Relaxed surfaces of Sn2Pt3Pd3 (P63/mmc)

Miller indices refer to the conventional cell with roughly a = 5.6 Å, c = 9.3 Å. A slab's termination, or an adsorbate's site, needn't be the most stable one. Unless it was free, the lattice is the bulk crystal's, which may come from another functional.

A (0001) slab (6 Pd, 6 Pt and 4 Sn atoms), relaxed in RPBE with the first 8 atoms held:
16
Lattice="5.7545 0 0 -2.8772 4.9835 0 0 0 21.3837" pbc="T T F"
Sn 0 0 5.823
Pt 2.877 0.014 5.933
Pt 1.451 2.485 5.933
Pt 4.304 2.485 5.933
Pd 0 1.688 8.258
Sn 2.877 1.661 8.258
Pd -1.416 4.14 8.258
Pd 1.416 4.14 8.258
Sn 0 0 10.585
Pt 2.877 0.004 10.625
Pt 1.442 2.49 10.625
Pt 4.312 2.49 10.625
Pd 1.432 0.827 12.937
Pd 4.322 0.827 12.937
Pd 2.877 3.33 12.937
Sn 0 3.322 12.986

A (0001) slab (6 Pd, 6 Pt and 4 Sn atoms), relaxed in RPBE with the first 8 atoms held:
16
Lattice="5.7545 0 0 -2.8772 4.9835 0 0 0 21.3837" pbc="T T F"
Pd 1.435 0.828 5.936
Pd 4.319 0.828 5.936
Sn 0 3.322 5.891
Pd 2.877 3.327 5.936
Sn 0 0 8.258
Pt 2.877 0 8.258
Pt -1.439 2.492 8.258
Pt 1.439 2.492 8.258
Pd 0 1.679 10.6
Pd -1.423 4.144 10.6
Pd 1.423 4.144 10.6
Sn 2.877 1.661 10.68
Pt 2.877 0.006 12.951
Pt 1.444 2.489 12.951
Pt 4.311 2.489 12.951
Sn 0 0 13.051

A (0001) slab with H added as an adsorbate (1 H, 18 Pd, 18 Pt and 12 Sn atoms), relaxed in RPBE with the first 24 atoms held:
49
Lattice="0 9.967 0 -8.6317 4.9835 0 0 0 21.3837" pbc="T T F"
Pd -1.435 0.828 5.936
Sn -5.754 3.322 5.891
Pd -2.877 3.327 5.936
Sn 0 3.322 5.891
Pd -7.197 5.812 5.936
Pd -4.312 5.812 5.936
Pd -1.442 5.812 5.936
Pd -5.754 8.31 5.936
Sn -2.877 8.306 5.891
Pd 0 8.31 5.936
Pd -7.189 10.796 5.936
Pd -4.319 10.796 5.936
Sn 0 0 8.258
Pt -4.316 2.492 8.258
Pt -1.439 2.492 8.258
Pt -5.754 4.984 8.258
Sn -2.877 4.984 8.258
Pt 0 4.984 8.258
Pt -7.193 7.475 8.258
Pt -4.316 7.475 8.258
Pt -1.439 7.475 8.258
Sn -5.754 9.967 8.258
Pt -2.877 9.967 8.258
Pt -7.193 12.459 8.258
Pd -0.076 1.676 10.614
Pd -4.291 4.08 10.614
Pd -7.135 4.191 10.598
Pd -1.401 4.192 10.607
Pd -2.939 6.676 10.598
Pd -7.19 9.067 10.598
Pd -1.424 9.085 10.607
Pd -4.265 9.195 10.614
Pd -5.807 11.641 10.607
Sn -2.877 1.661 10.706
Sn -5.754 6.645 10.676
Sn 0 6.645 10.668
Pt -1.498 2.622 13.027
Sn -8.596 4.975 13.017
Pt -5.647 4.987 12.954
Sn -2.887 5.019 13.017
Pt -7.244 7.38 12.954
Pt -1.478 7.385 12.951
Pt -4.373 7.567 12.954
Sn -5.78 9.941 13.017
Pt -8.534 9.978 12.951
Pt -2.735 9.954 13.027
Pt -4.399 12.342 13.027
Pt -7.252 12.538 12.951
H -2.877 1.661 13.885

A (0001) slab with H added as an adsorbate (1 H, 18 Pd, 18 Pt and 12 Sn atoms), relaxed in RPBE with the first 24 atoms held:
49
Lattice="0 9.967 0 -8.6317 4.9835 0 0 0 21.3837" pbc="T T F"
Sn 0 0 5.823
Sn -2.877 4.984 5.823
Sn -5.754 9.967 5.823
Pt -4.304 2.485 5.933
Pt -1.451 2.485 5.933
Pt -5.754 4.998 5.933
Pt 0 4.998 5.933
Pt -7.181 7.468 5.933
Pt -4.328 7.468 5.933
Pt -1.426 7.468 5.933
Pt -2.877 9.981 5.933
Pt -7.205 12.452 5.933
Sn -2.877 1.661 8.258
Pd 0 1.688 8.258
Pd -7.17 4.14 8.258
Pd -4.339 4.14 8.258
Pd -1.416 4.14 8.258
Sn -5.754 6.645 8.258
Sn 0 6.645 8.258
Pd -2.877 6.671 8.258
Pd -7.216 9.123 8.258
Pd -4.293 9.123 8.258
Pd -1.462 9.123 8.258
Pd -5.754 11.655 8.258
Sn 0 0 10.578
Pt -4.307 2.492 10.637
Pt -1.448 2.492 10.637
Pt -5.749 4.991 10.637
Sn -2.877 4.984 10.612
Pt -0.005 4.991 10.637
Pt -7.187 7.472 10.623
Pt -4.32 7.467 10.637
Pt -1.434 7.467 10.637
Sn -5.754 9.967 10.578
Pt -2.877 9.974 10.623
Pt -7.199 12.455 10.623
Pd -7.198 5.817 12.938
Pd -5.759 8.309 12.938
Pd -7.188 10.8 12.938
Pd -4.316 10.792 12.938
Pd -1.438 10.792 12.938
Pd -8.627 13.292 12.938
Sn -5.755 3.322 12.976
Pd -2.877 3.349 13.023
Sn 0 3.322 12.976
Pd -4.292 5.801 13.023
Pd -1.462 5.801 13.023
Sn -2.877 8.306 12.976
H -2.877 4.984 13.924

A (0001) slab with H added as an adsorbate (1 H, 18 Pd, 18 Pt and 12 Sn atoms), relaxed in RPBE with the first 24 atoms held:
49
Lattice="0 9.967 0 -8.6317 4.9835 0 0 0 21.3837" pbc="T T F"
Pd -1.435 0.828 5.936
Sn -5.754 3.322 5.891
Pd -2.877 3.327 5.936
Sn 0 3.322 5.891
Pd -7.197 5.812 5.936
Pd -4.312 5.812 5.936
Pd -1.442 5.812 5.936
Pd -5.754 8.31 5.936
Sn -2.877 8.306 5.891
Pd 0 8.31 5.936
Pd -7.189 10.796 5.936
Pd -4.319 10.796 5.936
Sn 0 0 8.258
Pt -4.316 2.492 8.258
Pt -1.439 2.492 8.258
Pt -5.754 4.984 8.258
Sn -2.877 4.984 8.258
Pt 0 4.984 8.258
Pt -7.193 7.475 8.258
Pt -4.316 7.475 8.258
Pt -1.439 7.475 8.258
Sn -5.754 9.967 8.258
Pt -2.877 9.967 8.258
Pt -7.193 12.459 8.258
Pd -1.474 4.071 10.595
Pd -4.381 4.219 10.638
Pd -8.543 6.655 10.595
Pd -2.808 6.66 10.597
Pd -4.337 9.068 10.597
Pd -7.247 9.208 10.595
Pd -1.487 9.189 10.597
Pd -5.665 11.651 10.638
Pd -7.218 14.031 10.638
Sn -5.753 6.649 10.665
Sn -0.005 6.644 10.665
Sn -2.874 11.625 10.665
Pt -1.373 2.377 12.936
Pt -0.132 4.984 12.936
Pt -4.267 7.356 12.943
Pt -7.127 7.59 12.936
Pt -1.359 7.577 12.943
Pt -3.005 9.985 12.943
Pt -4.153 2.618 13.046
Pt -5.945 5.061 13.046
Pt -7.165 12.255 13.046
Sn -2.851 5.025 13.062
Sn -5.732 9.923 13.062
Sn -0.049 9.969 13.062
H -5.754 3.322 13.611

A (0001) slab with CO added as an adsorbate (1 C, 1 O, 18 Pd, 18 Pt and 12 Sn atoms), relaxed in RPBE with the first 24 atoms held:
50
Lattice="0 9.967 0 -8.6317 4.9835 0 0 0 21.3837" pbc="T T F"
Sn 0 0 5.823
Sn -2.877 4.984 5.823
Sn -5.754 9.967 5.823
Pt -4.304 2.485 5.933
Pt -1.451 2.485 5.933
Pt -5.754 4.998 5.933
Pt 0 4.998 5.933
Pt -7.181 7.468 5.933
Pt -4.328 7.468 5.933
Pt -1.426 7.468 5.933
Pt -2.877 9.981 5.933
Pt -7.205 12.452 5.933
Sn -2.877 1.661 8.258
Pd 0 1.688 8.258
Pd -7.17 4.14 8.258
Pd -4.339 4.14 8.258
Pd -1.416 4.14 8.258
Sn -5.754 6.645 8.258
Sn 0 6.645 8.258
Pd -2.877 6.671 8.258
Pd -7.216 9.123 8.258
Pd -4.293 9.123 8.258
Pd -1.462 9.123 8.258
Pd -5.754 11.655 8.258
Sn -0.001 0 10.556
Pt -4.292 2.478 10.614
Pt -1.429 2.474 10.647
Pt -5.775 4.984 10.648
Sn -2.878 4.983 10.565
Pt -0.001 5.012 10.614
Pt -7.203 7.459 10.647
Pt -4.34 7.461 10.614
Pt -1.429 7.493 10.648
Sn -5.755 9.967 10.565
Pt -2.858 9.968 10.648
Pt -7.204 12.476 10.648
Pd -2.854 3.325 12.936
Pd -4.327 5.793 12.937
Pd -1.454 5.834 12.937
Pd -5.779 8.309 12.936
Pd -7.181 10.817 12.937
Pd -4.308 10.777 12.938
Sn -5.691 3.286 12.956
Sn -0.001 3.397 12.955
Sn -2.943 8.269 12.956
Pd -1.399 0.807 13.057
Pd -7.237 5.791 13.056
Pd -0.001 8.355 13.058
C -0.005 9.968 14.438
O 0.001 0.003 15.623

A (0001) slab with CO added as an adsorbate (1 C, 1 O, 18 Pd, 18 Pt and 12 Sn atoms), relaxed in RPBE with the first 24 atoms held:
50
Lattice="0 9.967 0 -8.6317 4.9835 0 0 0 21.3837" pbc="T T F"
Pd -1.435 0.828 5.936
Sn -5.754 3.322 5.891
Pd -2.877 3.327 5.936
Sn 0 3.322 5.891
Pd -7.197 5.812 5.936
Pd -4.312 5.812 5.936
Pd -1.442 5.812 5.936
Pd -5.754 8.31 5.936
Sn -2.877 8.306 5.891
Pd 0 8.31 5.936
Pd -7.189 10.796 5.936
Pd -4.319 10.796 5.936
Sn 0 0 8.258
Pt -4.316 2.492 8.258
Pt -1.439 2.492 8.258
Pt -5.754 4.984 8.258
Sn -2.877 4.984 8.258
Pt 0 4.984 8.258
Pt -7.193 7.475 8.258
Pt -4.316 7.475 8.258
Pt -1.439 7.475 8.258
Sn -5.754 9.967 8.258
Pt -2.877 9.967 8.258
Pt -7.193 12.459 8.258
Pd -0.077 1.681 10.621
Pd -4.298 4.089 10.618
Pd -7.136 4.177 10.608
Pd -1.432 4.186 10.606
Pd -2.929 6.698 10.611
Pd -7.216 9.074 10.61
Pd -1.425 9.114 10.605
Pd -4.274 9.196 10.62
Pd -5.792 11.631 10.603
Sn -2.88 1.663 10.657
Sn -5.757 6.648 10.681
Sn -0.003 6.646 10.661
Sn -8.539 4.929 13.013
Pt -5.629 4.975 12.969
Sn -2.881 5.095 13.012
Pt -7.262 7.364 12.968
Pt -1.441 7.441 12.964
Pt -4.374 7.589 12.969
Sn -5.849 9.909 13.011
Pt -8.601 9.977 12.966
Pt -4.383 12.324 13.049
Pt -7.221 12.478 12.963
Pt -1.523 2.617 13.058
Pt -2.73 9.975 13.058
C -2.868 1.658 14.389
O -2.879 11.628 15.583

A (0001) slab with CO added as an adsorbate (1 C, 1 O, 18 Pd, 18 Pt and 12 Sn atoms), relaxed in RPBE with the first 24 atoms held:
50
Lattice="0 9.967 0 -8.6317 4.9835 0 0 0 21.3837" pbc="T T F"
Pd -1.435 0.828 5.936
Sn -5.754 3.322 5.891
Pd -2.877 3.327 5.936
Sn 0 3.322 5.891
Pd -7.197 5.812 5.936
Pd -4.312 5.812 5.936
Pd -1.442 5.812 5.936
Pd -5.754 8.31 5.936
Sn -2.877 8.306 5.891
Pd 0 8.31 5.936
Pd -7.189 10.796 5.936
Pd -4.319 10.796 5.936
Sn 0 0 8.258
Pt -4.316 2.492 8.258
Pt -1.439 2.492 8.258
Pt -5.754 4.984 8.258
Sn -2.877 4.984 8.258
Pt 0 4.984 8.258
Pt -7.193 7.475 8.258
Pt -4.316 7.475 8.258
Pt -1.439 7.475 8.258
Sn -5.754 9.967 8.258
Pt -2.877 9.967 8.258
Pt -7.193 12.459 8.258
Pd -1.419 4.084 10.595
Pd -4.356 4.193 10.607
Sn -5.744 6.647 10.644
Pd -2.839 6.659 10.597
Pd -4.338 9.107 10.585
Pd -1.498 9.186 10.58
Pd -5.744 11.658 10.58
Pd -7.218 14.079 10.571
Sn -2.89 1.678 10.671
Sn -0.018 6.643 10.654
Pd -8.53 6.669 10.71
Pd -7.21 9.101 10.731
Pt -5.938 5.023 12.917
Pt -4.305 7.416 12.918
Pt -7.244 12.429 12.946
Pt -1.481 2.449 12.97
Pt -4.338 2.608 12.961
Sn -2.926 4.998 13.027
Pt -0.176 5.074 12.958
Pt -1.464 7.578 12.952
Pt -3.011 10.014 12.956
Sn -0.11 9.952 12.99
Sn -5.759 10.11 12.992
Pt -7.229 7.697 13.23
C -6.916 7.344 15.033
O -6.771 7.193 16.172

A (0001) slab (18 Pd, 18 Pt and 12 Sn atoms), relaxed in RPBE with the first 24 atoms held:
48
Lattice="0 9.967 0 -8.6317 4.9835 0 0 0 21.3837" pbc="T T F"
Pd -1.435 0.828 5.936
Sn -5.754 3.322 5.891
Pd -2.877 3.327 5.936
Sn 0 3.322 5.891
Pd -7.197 5.812 5.936
Pd -4.312 5.812 5.936
Pd -1.442 5.812 5.936
Pd -5.754 8.31 5.936
Sn -2.877 8.306 5.891
Pd 0 8.31 5.936
Pd -7.189 10.796 5.936
Pd -4.319 10.796 5.936
Sn 0 0 8.258
Pt -4.316 2.492 8.258
Pt -1.439 2.492 8.258
Pt -5.754 4.984 8.258
Sn -2.877 4.984 8.258
Pt 0 4.984 8.258
Pt -7.193 7.475 8.258
Pt -4.316 7.475 8.258
Pt -1.439 7.475 8.258
Sn -5.754 9.967 8.258
Pt -2.877 9.967 8.258
Pt -7.193 12.459 8.258
Pd -0.04 1.68 10.6
Pd -4.312 4.109 10.6
Pd -7.159 4.182 10.602
Pd -1.402 4.178 10.6
Pd -2.919 6.66 10.602
Pd -7.186 9.093 10.602
Pd -1.436 9.092 10.6
Pd -4.28 9.162 10.6
Pd -5.795 11.648 10.6
Sn -2.878 1.661 10.681
Sn -5.755 6.645 10.686
Sn 0 6.645 10.682
Pt -1.485 2.554 12.958
Sn -8.631 4.983 13.041
Pt -5.678 4.989 12.959
Sn -2.878 4.985 13.041
Pt -7.227 7.406 12.959
Pt -1.469 7.407 12.957
Pt -4.359 7.539 12.959
Pt -8.558 9.975 12.957
Sn -5.756 9.966 13.041
Pt -2.801 9.976 12.958
Pt -4.347 12.388 12.957
Pt -7.238 12.519 12.957
